Relaxed structures from a DFT study of these cases:
- the reaction Hf* + Hacac(g) → Hf(acac)* + H* (on O) at a top Hf atom (originally bonded to 5 O) on bare amorphous HfO2
- a top Hf atom (originally bonded to 5 O) carrying 1 acac (the surface has 1 H on its O atoms) on bare amorphous HfO2

They can include metastable forms and reference structures, such as a clean host or a free molecule. Learned potentials proposed many of the starting structures, and made any amorphous part.

A slab (C5H14Hf28O61), relaxed in r2SCAN+rVV10 with the first 49 atoms held:
108
Lattice="11.0452 0 0 -0.3012 10.8186 0 0 0 30" pbc="T T F"
H 3.936 6.808 6
O 4.147 7.473 6.655
H 0.503 1.544 7.021
H 2.618 3.776 7.005
O 1.034 0.885 7.479
O 1.971 3.436 7.627
H 6.892 8.544 7.691
O 1.544 9.102 7.87
O 9.528 8.735 8.066
Hf 3.057 7.979 8.209
H 4.377 10.627 8.22
O 2.018 6.307 8.3
O 4.565 9.685 8.312
O 6.901 8.257 8.61
Hf -0.088 9.996 8.559
O 10.165 4.413 8.75
Hf 2.333 1.742 8.914
O 4.261 1.958 8.916
Hf 1.026 4.792 8.981
H 6.879 6.044 8.958
O 9.872 0.572 9.287
O 6.962 5.309 9.578
O 7.571 2.533 9.751
Hf 8.725 8.243 9.782
O 1.72 0.124 9.932
Hf 5.617 9.168 10.042
O 1.548 3.061 10.13
Hf 8.717 4.309 10.109
O 3.958 7.954 10.117
Hf 5.618 2.347 10.356
O 9.403 6.454 10.389
O 10.53 9.066 10.431
O 5.564 0.263 10.567
Hf 8.797 1.012 10.78
O 7.66 9.826 10.836
O 0.983 5.385 10.872
O 5.046 4.194 10.951
O 6.887 7.56 10.973
O 9.74 2.813 11.216
Hf 6.206 5.764 11.69
O 1.466 8.172 11.661
Hf 0.733 10.249 11.7
Hf -0.152 6.857 11.828
Hf 0.517 3.438 11.92
O 7.726 4.499 11.956
O 4.279 2.079 12.061
O 6.846 1.814 12.203
Hf 3.387 7.977 12.179
O 5.192 9.052 12.168
O 9.938 0.175 12.285
O 4.162 6.128 12.324
O 0.979 1.486 12.361
O 10.297 5.042 12.584
O 2.805 10.198 12.554
Hf 5.139 0.294 12.651
Hf 7.387 8.722 12.741
Hf 3.989 3.952 12.778
O 9.406 8.082 12.838
O 2.033 4.072 13.175
O 6.763 6.895 13.412
Hf 7.487 3.116 13.596
O 5.767 4.419 13.647
O 6.685 10.451 13.564
O 0.468 9.904 13.72
O 0.465 6.864 13.912
Hf 10.757 1.045 14.014
O -0.08 3.123 14.22
O 3.064 8.127 14.248
O 8.767 1.66 14.384
O 4.471 0.175 14.549
Hf 10.346 5.15 14.562
O 3.812 2.849 14.689
O 8.354 4.719 14.713
Hf 10.269 8.554 14.792
Hf 2.288 10.093 14.756
O 7.921 8.676 14.94
O 1.539 1.194 15.081
O 6.334 2.462 15.117
Hf 1.902 3.256 15.15
O 3.473 5.3 15.246
Hf 7.564 6.56 15.201
Hf 7.674 10.781 15.249
Hf 2.041 6.759 15.414
O 9.694 10.446 15.434
Hf 5.125 4.256 15.744
O 0.89 5.037 15.727
O 9.564 6.793 15.651
O 1.042 8.61 15.84
Hf 5.053 1.244 16.197
O 6.234 5.819 16.37
O 6.664 0.201 16.67
O 3.112 10.709 16.716
O 4.845 2.938 17.2
O 2.091 3.323 17.225
O 2.502 6.65 17.414
H 2.497 10.724 17.454
C 2.409 3.605 18.418
C 3.007 6.139 18.466
H 4.726 7.332 18.696
C 2.868 4.829 18.944
H 1.549 1.776 19.089
H 3.309 1.896 19.246
C 3.827 7.101 19.276
C 2.367 2.44 19.367
H 3.278 8.035 19.4
H 3.25 4.716 19.95
H 4.124 6.705 20.243
H 2.273 2.74 20.408

A slab (C5H14Hf28O61), relaxed in r2SCAN+rVV10 with the first 49 atoms held:
108
Lattice="11.0452 0 0 -0.3012 10.8186 0 0 0 30" pbc="T T F"
H 3.936 6.808 6
O 4.147 7.473 6.655
H 0.503 1.544 7.021
H 2.618 3.776 7.005
O 1.034 0.885 7.479
O 1.971 3.436 7.627
H 6.892 8.544 7.691
O 1.544 9.102 7.87
O 9.528 8.735 8.066
Hf 3.057 7.979 8.209
H 4.377 10.627 8.22
O 2.018 6.307 8.3
O 4.565 9.685 8.312
O 6.901 8.257 8.61
Hf -0.088 9.996 8.559
O 10.165 4.413 8.75
Hf 2.333 1.742 8.914
O 4.261 1.958 8.916
Hf 1.026 4.792 8.981
H 6.879 6.044 8.958
O 9.872 0.572 9.287
O 6.962 5.309 9.578
O 7.571 2.533 9.751
Hf 8.725 8.243 9.782
O 1.72 0.124 9.932
Hf 5.617 9.168 10.042
O 1.548 3.061 10.13
Hf 8.717 4.309 10.109
O 3.958 7.954 10.117
Hf 5.618 2.347 10.356
O 9.403 6.454 10.389
O 10.53 9.066 10.431
O 5.564 0.263 10.567
Hf 8.797 1.012 10.78
O 7.66 9.826 10.836
O 0.983 5.385 10.872
O 5.046 4.194 10.951
O 6.887 7.56 10.973
O 9.74 2.813 11.216
Hf 6.206 5.764 11.69
O 1.466 8.172 11.661
Hf 0.733 10.249 11.7
Hf -0.152 6.857 11.828
Hf 0.517 3.438 11.92
O 7.726 4.499 11.956
O 4.279 2.079 12.061
O 6.846 1.814 12.203
Hf 3.387 7.977 12.179
O 5.192 9.052 12.168
O 9.94 0.188 12.285
O 4.175 6.132 12.322
O 0.997 1.487 12.366
O 2.812 10.198 12.538
Hf 5.138 0.288 12.641
O 10.324 5.064 12.615
Hf 4.021 3.954 12.749
Hf 7.395 8.719 12.747
O 9.421 8.085 12.848
O 2.057 4.087 13.131
O 6.774 6.893 13.412
Hf 7.478 3.131 13.617
O 5.769 4.442 13.645
O 6.689 10.45 13.565
O 0.467 9.932 13.719
Hf 10.754 1.05 14.019
O 0.484 6.855 13.999
O -0.065 3.129 14.137
O 2.988 8.125 14.229
O 8.752 1.665 14.399
O 4.476 0.184 14.54
O 3.847 2.839 14.594
Hf 10.398 5.167 14.61
O 8.4 4.724 14.687
Hf 2.291 10.061 14.747
Hf 10.287 8.556 14.811
Hf 1.93 3.276 14.992
O 7.918 8.669 14.952
O 1.533 1.253 15.116
O 6.336 2.552 15.204
Hf 7.581 6.541 15.2
O 3.375 5.222 15.305
Hf 7.669 10.773 15.256
O 9.689 10.454 15.434
Hf 2.073 6.806 15.616
O 9.569 6.794 15.685
Hf 5.079 4.27 15.761
O 0.927 4.871 15.812
O 1.032 8.715 15.846
Hf 5.001 1.267 16.166
O 6.278 5.758 16.377
O 6.637 0.245 16.653
O 3.119 10.698 16.699
O 3.693 7.549 16.78
O 4.539 2.949 17.14
H 2.553 10.616 17.471
O 1.314 6.709 17.584
H 5.549 9.177 17.688
C 3.839 7.947 17.981
H 5.88 7.531 18.226
C 5.212 8.386 18.363
C 1.581 7.322 18.67
C 2.799 7.95 18.919
H 10.673 7.816 19.308
H 5.266 8.734 19.392
C 0.501 7.293 19.706
H 0.197 6.261 19.883
H 2.985 8.357 19.903
H 0.807 7.757 20.641

A slab (C5H14Hf28O61), relaxed in r2SCAN+rVV10 with the first 49 atoms held:
108
Lattice="11.0452 0 0 -0.3012 10.8186 0 0 0 30" pbc="T T F"
H 3.936 6.808 6
O 4.147 7.473 6.655
H 0.503 1.544 7.021
H 2.618 3.776 7.005
O 1.034 0.885 7.479
O 1.971 3.436 7.627
H 6.892 8.544 7.691
O 1.544 9.102 7.87
O 9.528 8.735 8.066
Hf 3.057 7.979 8.209
H 4.377 10.627 8.22
O 2.018 6.307 8.3
O 4.565 9.685 8.312
O 6.901 8.257 8.61
Hf -0.088 9.996 8.559
O 10.165 4.413 8.75
Hf 2.333 1.742 8.914
O 4.261 1.958 8.916
Hf 1.026 4.792 8.981
H 6.879 6.044 8.958
O 9.872 0.572 9.287
O 6.962 5.309 9.578
O 7.571 2.533 9.751
Hf 8.725 8.243 9.782
O 1.72 0.124 9.932
Hf 5.617 9.168 10.042
O 1.548 3.061 10.13
Hf 8.717 4.309 10.109
O 3.958 7.954 10.117
Hf 5.618 2.347 10.356
O 9.403 6.454 10.389
O 10.53 9.066 10.431
O 5.564 0.263 10.567
Hf 8.797 1.012 10.78
O 7.66 9.826 10.836
O 0.983 5.385 10.872
O 5.046 4.194 10.951
O 6.887 7.56 10.973
O 9.74 2.813 11.216
Hf 6.206 5.764 11.69
O 1.466 8.172 11.661
Hf 0.733 10.249 11.7
Hf -0.152 6.857 11.828
Hf 0.517 3.438 11.92
O 7.726 4.499 11.956
O 4.279 2.079 12.061
O 6.846 1.814 12.203
Hf 3.387 7.977 12.179
O 5.192 9.052 12.168
O 9.946 0.167 12.284
O 4.157 6.129 12.342
O 0.981 1.486 12.365
O 2.828 10.204 12.507
Hf 5.133 0.3 12.62
O 10.3 5.054 12.587
Hf 7.341 8.723 12.737
Hf 3.985 3.949 12.784
O 9.376 8.081 12.799
O 2.024 4.103 13.177
O 6.727 6.89 13.417
Hf 7.461 3.089 13.619
O 6.672 10.456 13.557
O 5.763 4.391 13.661
O 0.473 9.875 13.759
O 0.431 6.906 13.938
Hf 10.755 1.032 14.015
O 10.956 3.126 14.205
O 3 8.157 14.271
O 8.776 1.662 14.386
O 4.49 0.265 14.496
Hf 10.33 5.158 14.559
O 3.778 2.866 14.665
O 8.345 4.704 14.711
Hf 10.135 8.551 14.702
Hf 2.368 10.197 14.818
O 7.915 8.671 14.893
O 1.525 1.213 15.076
O 6.335 2.388 15.143
Hf 1.883 3.252 15.145
Hf 7.515 6.507 15.201
Hf 7.638 10.805 15.246
O 3.504 5.279 15.278
Hf 2.114 6.668 15.38
O 9.658 10.431 15.433
O 9.512 6.797 15.639
O 0.877 5.036 15.71
Hf 5.146 4.097 15.776
O 0.959 8.576 15.973
Hf 4.963 1.028 16.318
O 6.225 5.715 16.376
O 3.092 10.63 16.644
O 6.644 0.051 16.693
H 0.964 8.771 16.917
O 4.826 2.8 17.225
O 2.095 3.395 17.221
O 2.451 6.708 17.386
C 2.638 3.647 18.333
C 3.19 6.196 18.314
H 4.883 7.436 18.254
H 2.639 1.566 18.781
C 3.209 4.879 18.76
C 4.095 7.191 18.974
H 3.55 8.114 19.174
C 2.647 2.515 19.316
H 3.811 4.753 19.651
H 1.736 2.579 19.92
H 4.558 6.812 19.881
H 3.501 2.57 19.988
